Relaxed point defects in Sr5Ti2N6 (P-1)

Each is one defect in a periodic cell, named by the atoms that it adds and removes. Nearby atoms may have rearranged, and its site needn't be the most stable one. Unless it was free, the lattice is the bulk crystal's, which may come from another functional.

One interstitial N atom (N37Sr30Ti12, charge -3), loosely relaxed in r2SCAN:
79
Lattice="-1.2989 -5.3908 -8.3777 -8.2837 -3.4024 8.3747 -8.9993 8.7797 -0.0056" pbc="T T T"
N -9.161 3.276 -6.953
N -3.799 -3.975 -6.846
N -6.432 -2.488 -6.211
Ti -7.33 -0.744 -5.959
Ti -5.436 -4.136 -5.909
N -5.885 0.505 -5.622
Sr -9.769 1.328 -5.371
Sr -2.179 -3.763 -4.761
N -8.58 -0.999 -4.438
N -5.003 -4.403 -3.996
Sr -11.338 -1.605 -3.742
Sr -5.209 -1.553 -3.723
N -10.276 2.892 -3.686
Sr -6.927 2.073 -3.398
Sr -12.577 2.086 -3.184
N -7.819 -5.92 -2.964
Ti -6.375 -4.688 -2.577
Ti -8.184 -1.271 -2.525
Ti -2.053 -1.223 -2.522
N -7.204 -2.93 -2.257
N -10.137 5.866 -2.298
Ti -9.65 3.865 -2.215
N -7.147 0.049 -1.655
N -13.344 0.093 -1.657
N -9.841 -1.476 -1.614
N -3.726 -1.279 -1.618
Sr -6.203 4.784 -1.488
Sr -9.5 -4 -1.292
N -8.063 3.146 -1.339
Sr -3.513 -3.812 -1.175
N -5.489 -5.381 -1.119
Sr -15.755 1.225 -1.077
Sr -3.465 1.249 -1.09
Sr -9.587 1.098 -1.03
N -10.933 3.184 -0.961
Sr -8.536 7.078 -0.453
Sr -11.933 -1.705 -0.354
Sr -5.771 -1.66 -0.328
Sr -9.98 -7.101 0.288
Sr -12.666 1.832 0.28
Sr -6.62 1.762 0.269
Sr -15.126 -1.257 0.932
Sr -9.288 3.851 0.93
N -7.031 5.332 0.992
N -10.347 -3.367 1.067
Sr -8.934 -1.253 1.071
Sr -2.741 -1.219 1.098
Sr -12.446 -4.816 1.191
Sr -6.268 -4.805 1.229
N -13.223 5.484 1.186
N -14.869 1.459 1.41
N -11.329 -0.127 1.632
N -5.168 -0.096 1.619
N -8.698 1.401 1.553
N -8.535 -5.855 2.176
Ti -16.439 1.253 2.418
N -11.318 2.907 2.39
Ti -9.397 -4.107 2.497
Ti -10.328 1.235 2.519
Ti -12.235 4.684 2.576
N -7.962 -2.856 2.866
N -10.855 5.943 2.97
Sr -11.931 -1.937 3.324
Sr -5.615 -1.944 3.35
Sr -13.361 1.581 3.576
Sr -7.185 1.606 3.631
N -10.757 -4.333 3.928
N -13.589 4.383 3.961
N -15.728 1.231 4.203
N -9.826 0.961 4.414
Sr -16.243 3.656 4.63
Sr -8.781 -1.504 4.998
N -12.677 -0.529 5.405
Ti -11.238 0.704 5.807
Ti -13.078 4.138 5.847
N -12.072 2.466 6.138
N -9.298 -3.289 6.731
N -14.725 3.978 6.748
N -10.299 -0.052 7.233

One interstitial N atom (N37Sr30Ti12, charge +2, atomic moments summing to 0.6 μB), loosely relaxed in r2SCAN:
79
Lattice="-1.2989 -5.3908 -8.3777 -8.2837 -3.4024 8.3747 -8.9993 8.7797 -0.0056" pbc="T T T"
N -8.313 0.048 -7.224
N -3.847 -3.955 -6.818
Sr -4.335 -1.36 -6.719
N -9.284 3.269 -6.725
N -6.528 -2.491 -6.124
Ti -5.475 -4.158 -5.897
Ti -7.385 -0.72 -5.803
N -5.903 0.48 -5.376
Sr -9.799 1.438 -5.055
Sr -2.33 -3.825 -4.665
N -8.73 -1.023 -4.397
N -4.96 -4.406 -4.003
N -7.766 4.365 -3.944
Sr -11.368 -1.586 -3.722
Sr -5.229 -1.615 -3.595
Sr -12.888 1.916 -3.327
Sr -6.698 1.951 -3.268
N -7.79 -5.882 -3.005
N -10.577 2.881 -2.938
Ti -6.298 -4.695 -2.585
Ti -8.209 -1.254 -2.501
Ti -2.024 -1.212 -2.512
Ti -9.152 4.117 -2.529
N -7.151 -2.919 -2.269
N -10.017 5.903 -2.244
Sr -9.381 -4.035 -1.749
N -9.848 -1.46 -1.592
N -3.649 -1.373 -1.573
N -13.362 0.066 -1.636
N -7.215 0.098 -1.616
N -5.366 -5.476 -1.17
Sr -12.292 4.807 -1.242
Sr -6.117 4.819 -1.201
Sr -15.815 1.227 -1.1
Sr -9.655 1.235 -1.097
N -8.216 3.351 -1.109
Sr -3.423 1.226 -0.957
N -11.658 -4.797 -0.731
Sr -11.98 -1.827 -0.426
Sr -5.748 -1.731 -0.323
Sr -8.555 7.05 -0.327
N -10.603 -4.792 0.194
Sr -12.819 1.651 0.333
Sr -6.659 1.701 0.309
Sr -9.972 -7.186 0.405
N -10.366 -3.585 0.862
Sr -9.007 -1.279 0.956
Sr -15.145 -1.261 1.087
Sr -2.752 -1.276 1.096
N -13.185 5.403 1.104
Sr -6.267 -4.859 1.184
Sr -9.096 3.931 1.247
N -5.181 -0.113 1.595
N -8.748 1.337 1.579
N -14.915 1.386 1.565
N -11.348 -0.228 1.66
N -11.373 2.845 2.249
N -8.515 -5.904 2.336
Ti -9.38 -4.219 2.522
Ti -16.527 1.193 2.529
Ti -10.373 1.173 2.516
Ti -12.243 4.637 2.522
N -8.047 -2.916 2.812
N -10.808 5.867 2.919
Sr -5.675 -1.961 3.268
Sr -11.927 -1.867 3.501
Sr -7.14 1.588 3.566
Sr -13.414 1.637 3.694
N -10.766 -4.345 3.903
N -13.614 4.416 3.949
N -9.927 0.904 4.498
Sr -16.235 3.714 4.685
Sr -8.748 -1.559 4.879
N -12.618 -0.513 5.645
Ti -11.264 0.812 5.93
Ti -13.136 4.166 5.852
N -12.166 2.489 5.995
N -9.34 -3.201 6.704
N -14.757 3.968 6.81

One interstitial N atom (N37Sr30Ti12, charge -2, atomic moments summing to 0.7 μB), loosely relaxed in r2SCAN:
79
Lattice="-1.2989 -5.3908 -8.3777 -8.2837 -3.4024 8.3747 -8.9993 8.7797 -0.0056" pbc="T T T"
N -9.227 3.275 -6.866
N -3.794 -3.963 -6.828
N -6.43 -2.488 -6.208
Ti -5.431 -4.138 -5.897
Ti -7.332 -0.751 -5.942
N -5.904 0.515 -5.584
Sr -9.764 1.273 -5.363
Sr -2.214 -3.77 -4.742
N -8.593 -1.027 -4.441
N -4.964 -4.396 -3.983
Sr -11.332 -1.624 -3.75
Sr -5.195 -1.546 -3.714
N -10.256 2.745 -3.531
Sr -6.845 2.032 -3.38
Sr -12.663 2.036 -3.232
N -7.806 -5.919 -2.981
Ti -6.366 -4.688 -2.582
Ti -8.173 -1.28 -2.531
Ti -2.032 -1.208 -2.514
N -7.193 -2.932 -2.251
Ti -9.429 3.967 -2.293
N -10.067 5.896 -2.266
N -13.364 0.113 -1.677
N -7.131 0.056 -1.675
N -9.828 -1.479 -1.617
N -3.7 -1.282 -1.608
Sr -6.136 4.808 -1.396
Sr -9.486 -3.995 -1.262
N -8.015 3.203 -1.293
Sr -3.494 -3.81 -1.221
N -10.898 3.164 -1.205
N -5.482 -5.394 -1.124
Sr -9.555 1.111 -1.107
Sr -15.772 1.235 -1.078
Sr -3.459 1.258 -1.095
Sr -11.934 -1.693 -0.369
Sr -8.534 7.111 -0.425
Sr -5.759 -1.666 -0.33
Sr -9.995 -7.083 0.29
Sr -6.606 1.73 0.287
Sr -12.687 1.836 0.251
Sr -9.269 3.849 0.906
Sr -15.128 -1.234 0.979
N -7.048 5.35 1.027
N -10.368 -3.353 1.081
Sr -8.942 -1.246 1.061
Sr -2.744 -1.217 1.087
Sr -12.451 -4.809 1.19
Sr -6.277 -4.811 1.227
N -13.208 5.462 1.153
N -14.886 1.438 1.471
N -8.713 1.414 1.523
N -11.351 -0.116 1.613
N -5.158 -0.101 1.627
N -8.561 -5.855 2.172
N -11.341 2.908 2.323
Ti -16.493 1.253 2.438
Ti -9.405 -4.099 2.502
Ti -10.344 1.241 2.488
Ti -12.242 4.676 2.558
N -7.966 -2.854 2.862
N -10.859 5.934 2.963
Sr -11.916 -1.931 3.31
Sr -5.638 -1.947 3.34
Sr -13.421 1.59 3.605
Sr -7.198 1.602 3.625
N -10.752 -4.348 3.94
N -13.602 4.365 3.947
N -15.937 1.156 4.291
N -9.849 0.963 4.385
Sr -16.261 3.682 4.648
Sr -8.785 -1.495 4.987
N -12.681 -0.516 5.397
Ti -11.239 0.71 5.795
Ti -13.085 4.145 5.842
N -12.073 2.477 6.12
N -9.288 -3.27 6.73
N -14.72 3.983 6.77
N -10.294 -0.041 7.221

One interstitial Sr atom (N36Sr31Ti12, charge +2), relaxed in r2SCAN:
79
Lattice="-1.2989 -5.3908 -8.3777 -8.2837 -3.4024 8.3747 -8.9993 8.7797 -0.0056" pbc="T T T"
N -8.142 0.162 -7.323
N -3.801 -3.948 -6.781
N -6.48 -2.406 -6.229
Ti -5.518 -4.087 -6.021
Ti -7.288 -0.648 -5.865
N -5.852 0.533 -5.378
Sr -9.737 1.575 -5.13
Sr -2.427 -3.813 -4.663
N -8.642 -0.963 -4.423
N -8.663 3.925 -4.271
N -5.405 -4.742 -4.186
Sr -11.293 -1.642 -3.705
Sr -5.285 -1.587 -3.682
Sr -6.805 1.939 -3.313
Sr -13.098 1.815 -3.053
N -7.984 -5.904 -2.854
Ti -6.482 -4.748 -2.569
N -10.878 2.659 -2.584
Ti -8.231 -1.243 -2.484
Ti -9.443 3.894 -2.494
Ti -2.169 -1.349 -2.42
N -7.27 -2.964 -2.177
N -10.251 5.694 -2.159
N -7.172 0.064 -1.651
N -3.818 -1.522 -1.577
N -9.875 -1.376 -1.562
Sr -9.626 -3.962 -1.353
Sr -16.081 0.978 -1.28
N -8.158 3.308 -1.265
N -5.442 -5.569 -1.23
Sr -6.065 4.813 -1.25
Sr -3.576 1.208 -1.088
N -13.756 -0.055 -1.016
Sr -9.686 1.154 -0.953
Sr -12.354 4.734 -1.003
Sr -5.837 -1.73 -0.321
Sr -8.561 6.989 -0.319
Sr -11.884 -1.656 -0.181
Sr -10.067 -7.087 0.247
Sr -6.66 1.738 0.24
Sr -13 1.824 0.525
Sr -6.727 -4.786 0.703
Sr -2.791 -1.11 0.887
N -17.094 0.097 0.992
N -10.355 -3.341 1.127
Sr -8.903 -1.257 1.104
Sr -14.922 -1.182 1.146
Sr -12.459 -4.804 1.169
Sr -8.928 3.982 1.161
N -5.163 0.023 1.348
N -13.4 5.355 1.407
N -8.661 1.333 1.584
N -11.452 -0.04 1.752
N -10.37 5.988 2.015
N -8.749 -5.914 2.173
N -14.847 2.05 2.195
N -11.211 3.002 2.16
Ti -16.602 1.305 2.36
Ti -11.84 4.852 2.411
Ti -9.439 -4.119 2.538
Ti -10.307 1.279 2.489
N -7.879 -2.963 2.906
Sr -5.664 -1.434 3.24
Sr -11.887 -1.942 3.417
Sr -14.665 4.357 3.371
Sr -7.198 1.704 3.669
Sr -13.038 1.566 3.799
N -10.712 -4.382 4.035
N -12.425 4.894 4.295
N -9.962 1.058 4.428
Sr -16.874 3.271 4.744
Sr -8.86 -1.606 5.056
N -12.764 -0.469 5.504
Ti -11.234 0.673 5.908
N -14.799 3.763 6.027
Ti -12.911 4.104 6.033
N -11.969 2.441 6.381
N -9.426 -3.447 6.856
N -10.285 -0.181 7.227

One interstitial Ti atom (N36Sr30Ti13, charge +4), relaxed in r2SCAN:
79
Lattice="-1.2989 -5.3908 -8.3777 -8.2837 -3.4024 8.3747 -8.9993 8.7797 -0.0056" pbc="T T T"
N -8.245 -0.057 -7.243
N -9.176 3.329 -6.925
N -3.79 -3.982 -6.828
N -6.352 -2.341 -6.09
Ti -5.439 -4.1 -5.881
Ti -7.13 -0.539 -5.857
Sr -9.733 1.551 -5.067
Sr -2.291 -3.882 -4.687
N -8.107 -0.501 -4.195
N -8.339 4.362 -4.063
N -5.083 -4.417 -3.951
Sr -11.426 -1.563 -3.685
Sr -5.347 -1.797 -3.631
Sr -13.026 1.817 -3.228
Sr -6.909 1.818 -3.22
N -7.901 -5.895 -2.966
N -10.773 2.807 -2.757
Ti -6.424 -4.729 -2.532
Ti -2.023 -1.343 -2.43
Ti -8.177 -1.213 -2.353
Ti -9.335 4.037 -2.435
N -7.206 -2.949 -2.08
N -10.136 5.777 -1.936
N -3.752 -1.339 -1.699
N -9.918 -1.396 -1.613
Sr -9.636 -3.984 -1.411
N -7.288 0.082 -1.332
Sr -12.437 4.775 -1.287
Sr -6.152 4.759 -1.266
N -5.501 -5.609 -1.152
N -13.593 0.02 -1.205
Sr -16.06 1.187 -1.22
N -8.161 3.243 -1.205
Sr -3.457 1.139 -1.005
Sr -9.719 1.189 -1.023
Sr -5.713 -1.56 -0.259
Sr -8.622 6.999 -0.293
Sr -11.972 -1.766 -0.24
Sr -9.987 -7.075 0.3
Sr -12.946 1.77 0.431
Sr -6.723 1.796 0.466
Sr -15.286 -1.291 0.695
Sr -6.422 -4.503 0.879
Sr -12.494 -4.893 0.994
Sr -8.942 -1.253 1.037
Sr -2.693 -1.222 1.024
N -10.374 -3.529 1.086
Sr -9.16 3.987 1.134
N -13.23 5.445 1.148
N -5.212 0.004 1.649
N -8.876 1.389 1.628
N -8.19 -5.921 1.93
N -11.549 -0.29 1.909
N -14.483 0.747 2.108
N -11.452 2.889 2.333
Ti -9.221 -4.278 2.369
Ti -16.432 1.138 2.436
Ti -12.087 4.788 2.484
N -10.522 5.882 2.53
N -13.931 -2.433 2.632
Ti -10.454 1.242 2.611
N -7.954 -2.895 2.771
Ti -13.241 -0.53 2.845
Sr -5.663 -1.918 3.294
Sr -11.484 -2.583 3.407
Sr -7.23 1.549 3.683
Sr -13.595 2.293 3.92
N -10.301 -4.673 3.973
N -12.99 4.937 4.206
N -9.804 1.175 4.463
N -12.862 -0.223 4.738
Sr -16.586 3.668 4.706
Sr -8.805 -1.51 5.014
Ti -11.322 0.757 5.624
Ti -13.068 4.208 6.004
N -12.077 2.486 6.153
N -14.855 3.807 6.558
N -9.309 -3.347 6.769
N -10.513 -0.164 7.016

N in place of one Sr atom (N37Sr29Ti12, charge +1), loosely relaxed in r2SCAN:
78
Lattice="-1.2989 -5.3908 -8.3777 -8.2837 -3.4024 8.3747 -8.9993 8.7797 -0.0056" pbc="T T T"
N -8.252 0.028 -7.297
N -9.135 3.289 -6.838
N -3.816 -4.065 -6.734
N -6.481 -2.544 -6.19
Ti -5.508 -4.244 -5.931
Ti -7.323 -0.757 -5.879
N -5.885 0.475 -5.459
Sr -9.755 1.428 -5.2
Sr -2.361 -3.767 -4.514
N -8.698 -1.023 -4.458
N -5.263 -4.703 -4.026
Sr -11.328 -1.63 -3.734
Sr -5.147 -1.564 -3.693
Sr -12.754 1.938 -3.473
Sr -6.719 1.953 -3.348
N -10.413 2.762 -3.15
N -7.782 -5.89 -2.632
Ti -9.13 4.093 -2.582
Ti -6.398 -4.618 -2.502
Ti -8.239 -1.237 -2.547
Ti -2.058 -1.271 -2.438
N -7.242 -2.915 -2.329
N -9.944 5.874 -2.261
N -7.207 0.088 -1.681
N -13.413 0.244 -1.687
N -9.86 -1.433 -1.594
N -3.722 -1.185 -1.602
Sr -6.097 4.84 -1.306
Sr -9.504 -3.969 -1.18
Sr -9.619 1.215 -1.17
N -8.163 3.313 -1.177
Sr -3.454 1.296 -1.067
Sr -15.778 1.213 -0.907
N -5.348 -5.188 -0.81
N -4.762 -4.043 -0.483
Sr -5.745 -1.682 -0.467
Sr -8.512 7.074 -0.366
Sr -11.941 -1.67 -0.341
Sr -6.648 1.697 0.279
Sr -10.02 -7.113 0.403
Sr -12.728 1.869 0.352
N -13.099 4.841 0.66
Sr -2.766 -1.284 0.869
Sr -15.077 -1.252 1.079
Sr -8.91 -1.236 1.083
Sr -9.096 3.967 1.102
N -10.377 -3.317 1.182
Sr -12.447 -4.848 1.285
N -8.724 1.415 1.543
Sr -6.368 -4.746 1.613
N -5.173 -0.244 1.571
N -11.416 -0.074 1.631
N -14.874 1.511 1.596
N -8.581 -5.873 2.286
N -11.305 2.913 2.357
Ti -12.189 4.586 2.436
Ti -10.333 1.214 2.511
Ti -16.516 1.252 2.509
Ti -9.444 -4.102 2.601
N -10.844 5.892 2.709
N -7.964 -2.884 3.014
Sr -11.878 -1.938 3.34
Sr -5.688 -1.769 3.554
Sr -13.383 1.577 3.696
Sr -7.225 1.662 3.667
N -13.547 4.506 3.817
N -10.787 -4.411 4.004
N -9.858 0.955 4.408
N -15.998 1.05 4.412
Sr -16.347 3.769 4.77
Sr -8.803 -1.475 5.158
N -12.676 -0.466 5.447
Ti -11.234 0.754 5.84
Ti -13.085 4.233 5.813
N -12.082 2.565 6.078
N -9.304 -3.317 6.813
N -14.695 4.048 6.755
N -10.304 0.006 7.28

N in place of one Sr atom (N37Sr29Ti12, charge +3), loosely relaxed in r2SCAN:
78
Lattice="-1.2989 -5.3908 -8.3777 -8.2837 -3.4024 8.3747 -8.9993 8.7797 -0.0056" pbc="T T T"
N -8.269 0.042 -7.317
N -3.817 -3.993 -6.627
N -6.533 -2.561 -6.208
Ti -5.56 -4.251 -5.974
Ti -7.346 -0.756 -5.905
N -5.873 0.425 -5.507
Sr -9.69 1.482 -5.207
Sr -2.281 -3.788 -4.564
N -8.688 -0.999 -4.445
N -5.544 -4.84 -4.109
N -2.545 -1.064 -4.142
Sr -5.259 -1.76 -3.793
Sr -11.296 -1.584 -3.735
Sr -12.769 1.963 -3.469
Sr -6.663 1.917 -3.396
N -10.401 2.8 -3.152
Ti -9.036 4.055 -2.658
Ti -8.219 -1.236 -2.556
Ti -6.454 -4.637 -2.472
N -7.855 -5.938 -2.394
N -7.29 -2.944 -2.383
Ti -2.124 -1.6 -2.293
N -9.765 5.895 -2.331
N -7.014 0.011 -1.749
N -13.421 0.266 -1.691
N -3.792 -2.654 -1.495
N -9.807 -1.391 -1.535
N -1.473 -0.173 -1.256
Sr -6.055 4.845 -1.334
Sr -9.622 1.228 -1.194
N -8.101 3.275 -1.249
Sr -9.521 -3.971 -1.144
N -5.07 -4.583 -0.98
Sr -3.536 1.344 -1.039
Sr -15.807 1.122 -0.89
N -4.161 -3.65 -0.655
Sr -5.933 -1.756 -0.408
Sr -11.961 -1.596 -0.357
Sr -8.457 7.06 -0.367
Sr -6.678 1.678 0.248
Sr -12.733 2.011 0.272
Sr -10.053 -7.093 0.416
N -12.79 5.154 0.625
Sr -2.642 -1.219 1
Sr -15.038 -1.273 1.09
Sr -9.096 3.968 1.053
Sr -12.507 -4.83 1.249
Sr -9.029 -1.232 1.194
N -10.442 -3.338 1.307
N -5.095 -0.252 1.397
N -17.361 -0.044 1.429
Sr -6.301 -4.656 1.48
N -8.769 1.416 1.495
N -14.863 1.699 1.495
N -11.5 -0.005 1.63
N -8.589 -5.835 2.316
N -11.297 2.981 2.336
Ti -16.48 1.311 2.427
Ti -12.12 4.683 2.444
Ti -10.37 1.256 2.491
Ti -9.484 -4.112 2.712
N -10.763 5.928 2.835
N -8.027 -2.865 3.097
Sr -11.891 -1.924 3.337
Sr -5.71 -1.733 3.594
Sr -13.341 1.589 3.614
Sr -7.286 1.664 3.66
N -13.538 4.576 3.783
N -15.96 0.97 4.295
N -9.86 0.896 4.373
Sr -16.216 3.719 4.65
Sr -8.888 -1.567 5.269
N -12.66 -0.465 5.442
Ti -11.222 0.749 5.811
Ti -13.062 4.248 5.766
N -12.05 2.578 6.047
N -14.684 4.043 6.699
N -10.314 -0.064 7.26

N in place of one Sr atom (N37Sr29Ti12, charge -1, atomic moments summing to 1.3 μB), loosely relaxed in r2SCAN:
78
Lattice="-1.2989 -5.3908 -8.3777 -8.2837 -3.4024 8.3747 -8.9993 8.7797 -0.0056" pbc="T T T"
N -8.192 0.024 -7.283
N -9.05 3.332 -6.799
N -6.592 -2.584 -6.14
N -3.532 -4.614 -5.855
Ti -5.656 -4.292 -5.913
Ti -7.35 -0.751 -5.826
N -3.693 -3.36 -5.59
N -5.808 0.376 -5.426
Sr -9.873 1.688 -5.019
N -6.266 -5.159 -4.362
N -8.716 -0.959 -4.408
N -7.751 4.395 -3.95
Sr -5.216 -1.848 -3.831
Sr -11.392 -1.55 -3.677
Sr -6.712 1.899 -3.362
Sr -12.958 2.013 -3.413
N -10.612 2.872 -2.789
Ti -6.666 -4.861 -2.469
Ti -8.24 -1.276 -2.504
Ti -9.167 4.141 -2.544
Ti -1.829 -1.187 -2.39
N -7.234 -2.955 -2.308
N -9.835 5.935 -2.041
N -8.16 -5.89 -1.934
N -3.664 -1.494 -1.95
N -13.29 0.094 -1.654
N -9.877 -1.466 -1.573
N -7.249 0.075 -1.62
N -5.224 -5.459 -1.441
Sr -12.168 4.813 -1.424
Sr -6.16 4.842 -1.333
Sr -3.65 1.078 -1.201
N -8.191 3.326 -1.157
Sr -9.658 1.255 -1.117
Sr -9.554 -3.984 -0.991
N -1.259 0.029 -1.033
Sr -15.8 1.132 -0.874
Sr -5.735 -1.795 -0.471
Sr -11.957 -1.688 -0.317
Sr -8.44 7.118 -0.238
Sr -12.741 1.779 0.262
Sr -6.67 1.752 0.258
Sr -10.094 -7.052 0.782
Sr -2.6 -1.301 0.917
Sr -8.971 -1.138 0.929
Sr -6.244 -4.834 0.985
N -4.794 0.044 1.015
N -13.087 5.397 1.012
Sr -15.029 -1.253 1.141
Sr -12.617 -4.733 1.236
Sr -9.05 3.999 1.224
N -10.535 -3.346 1.368
N -11.411 -0.073 1.615
N -8.692 1.4 1.605
N -14.785 1.459 1.589
N -7.6 -2.856 1.998
N -8.361 -5.763 2.205
N -11.298 2.91 2.218
Ti -9.12 -3.945 2.482
Ti -10.355 1.229 2.501
Ti -16.451 1.315 2.511
Ti -12.149 4.666 2.47
N -10.712 5.894 2.829
Sr -5.548 -2.028 2.993
Sr -11.713 -1.939 3.356
Sr -13.316 1.603 3.658
Sr -7.326 1.633 3.785
N -13.438 4.468 3.961
N -9.653 -3.634 4.334
N -9.991 0.894 4.434
Sr -16.219 3.703 4.633
Sr -8.899 -1.504 5.54
N -12.743 -0.514 5.459
Ti -11.304 0.683 5.911
Ti -13.062 4.172 5.881
N -12.114 2.463 6.202
N -14.723 4.025 6.771
N -10.43 -0.131 7.384

N in place of one Sr atom (N37Sr29Ti12, charge -3), loosely relaxed in r2SCAN:
78
Lattice="-1.2989 -5.3908 -8.3777 -8.2837 -3.4024 8.3747 -8.9993 8.7797 -0.0056" pbc="T T T"
N -8.32 0.063 -7.269
N -3.831 -3.952 -6.835
N -9.252 3.301 -6.736
N -6.462 -2.448 -6.15
Ti -5.474 -4.115 -5.924
Ti -7.398 -0.715 -5.832
N -6.092 0.54 -5.377
Sr -9.757 1.469 -5.03
Sr -2.317 -3.806 -4.723
N -2.734 -1.417 -4.628
N -8.799 -1.054 -4.433
N -5.051 -4.486 -4.026
N -7.779 4.398 -3.936
Sr -11.394 -1.645 -3.698
Sr -5.144 -1.448 -3.727
Sr -12.9 1.935 -3.374
Sr -6.616 1.957 -3.344
N -7.84 -5.887 -2.937
N -10.619 2.873 -2.935
Ti -6.387 -4.664 -2.572
Ti -8.253 -1.243 -2.528
Ti -2.021 -1.197 -2.49
Ti -9.177 4.118 -2.534
N -7.223 -2.891 -2.282
N -10.012 5.883 -2.223
N -9.881 -1.454 -1.609
N -3.686 -1.377 -1.577
N -7.254 0.123 -1.638
N -13.409 0.173 -1.63
Sr -9.503 -4.015 -1.345
Sr -12.337 4.857 -1.265
Sr -6.162 4.858 -1.263
N -5.445 -5.378 -1.125
Sr -15.86 1.262 -1.066
Sr -3.442 1.277 -1.082
N -8.264 3.374 -1.104
Sr -9.667 1.216 -1.021
Sr -5.782 -1.7 -0.357
Sr -8.547 7.093 -0.323
Sr -11.908 -1.724 -0.248
Sr -10.018 -6.997 0.336
Sr -12.841 1.792 0.279
Sr -6.609 1.798 0.261
N -10.199 -3.472 0.998
Sr -2.732 -1.18 1.01
Sr -15.117 -1.267 1.121
Sr -8.951 -1.259 1.065
N -13.173 5.463 1.094
N -11.217 0.102 1.242
Sr -9.081 4.01 1.219
Sr -6.273 -4.78 1.272
Sr -12.414 -4.728 1.349
N -5.193 -0.059 1.55
N -14.857 1.412 1.608
N -8.648 1.497 1.598
N -11.349 2.981 2.145
N -8.475 -5.874 2.291
Ti -10.354 1.291 2.392
Ti -9.399 -4.087 2.538
Ti -16.516 1.249 2.521
Ti -12.209 4.713 2.505
N -7.827 -2.893 2.8
N -10.779 5.962 2.892
Sr -5.669 -1.862 3.332
Sr -13.317 1.567 3.686
Sr -7.207 1.612 3.655
N -13.511 4.381 3.974
N -10.47 -3.536 4.206
N -10.135 1.002 4.346
Sr -16.239 3.803 4.673
Sr -9.09 -1.61 4.912
N -12.924 -0.314 5.923
Ti -11.334 0.745 5.937
Ti -13.092 4.18 5.916
N -12.085 2.553 6.274
N -14.761 4.048 6.79
N -9.286 -3.33 6.928
N -10.276 -0.038 7.252

N in place of one Sr atom (N37Sr29Ti12, charge -5), loosely relaxed in r2SCAN:
78
Lattice="-1.2989 -5.3908 -8.3777 -8.2837 -3.4024 8.3747 -8.9993 8.7797 -0.0056" pbc="T T T"
N -8.206 0.014 -7.353
N -3.843 -4.006 -6.923
N -9.302 3.284 -6.68
N -6.447 -2.485 -6.21
Ti -5.44 -4.143 -5.933
Ti -7.299 -0.723 -5.912
N -5.904 0.55 -5.522
Sr -9.748 1.439 -4.998
Sr -2.256 -4.053 -4.847
N -8.647 -0.988 -4.487
N -1.779 -1.763 -4.313
N -4.893 -4.383 -4.034
N -8.078 4.65 -4.028
Sr -11.292 -1.621 -3.782
Sr -5.034 -1.457 -3.699
Sr -6.697 2.029 -3.409
Sr -12.911 1.914 -3.35
N -7.712 -5.9 -3.106
N -10.633 2.774 -2.88
Ti -6.31 -4.656 -2.653
Ti -2.08 -0.768 -2.664
Ti -8.112 -1.257 -2.609
Ti -9.164 3.993 -2.401
N -7.171 -2.924 -2.335
N -6.95 0.053 -1.841
N -9.77 -1.442 -1.729
N -13.361 0.203 -1.558
N -3.61 -1.361 -1.526
N -7.952 3.023 -1.359
Sr -6.137 4.855 -1.351
Sr -3.789 1.389 -1.343
Sr -12.257 4.955 -1.333
N -5.449 -5.383 -1.173
N -9.815 5.289 -1.205
Sr -15.945 1.3 -1.134
Sr -9.524 1.049 -0.979
Sr -9.379 -3.886 -0.942
Sr -5.821 -1.716 -0.328
Sr -11.711 -1.582 -0.297
Sr -8.485 7.121 -0.252
Sr -10.138 -7.16 0.091
Sr -12.844 1.885 0.248
Sr -6.622 1.653 0.308
Sr -2.745 -1.226 0.922
Sr -9.106 4.072 0.941
Sr -12.548 -4.855 1.007
Sr -15.055 -1.189 1.01
N -13.187 5.475 1.125
Sr -6.246 -4.791 1.233
N -10.612 -3.408 1.33
N -8.539 -5.867 1.54
N -11.537 0.159 1.465
N -8.706 1.602 1.492
N -5.166 -0.105 1.612
N -14.893 1.407 1.584
N -11.328 3.037 2.16
Ti -10.359 1.334 2.342
Ti -16.609 1.349 2.375
Ti -9.345 -4.29 2.465
Ti -12.151 4.768 2.513
N -7.768 -3.254 2.881
N -10.729 6.021 2.896
Sr -11.865 -1.801 3.028
Sr -5.687 -1.971 3.253
Sr -7.25 1.624 3.629
Sr -13.362 1.743 3.623
N -13.367 4.496 4.039
N -9.998 1.059 4.255
Sr -16.361 3.853 4.843
Sr -8.868 -1.446 4.876
N -11.074 -2.63 5.029
N -12.909 -0.092 5.506
Ti -11.229 0.828 5.79
Ti -12.994 4.207 5.959
N -11.907 2.605 6.264
N -8.753 -3.436 6.557
N -14.638 4.007 6.848
N -10.218 -0.024 7.13
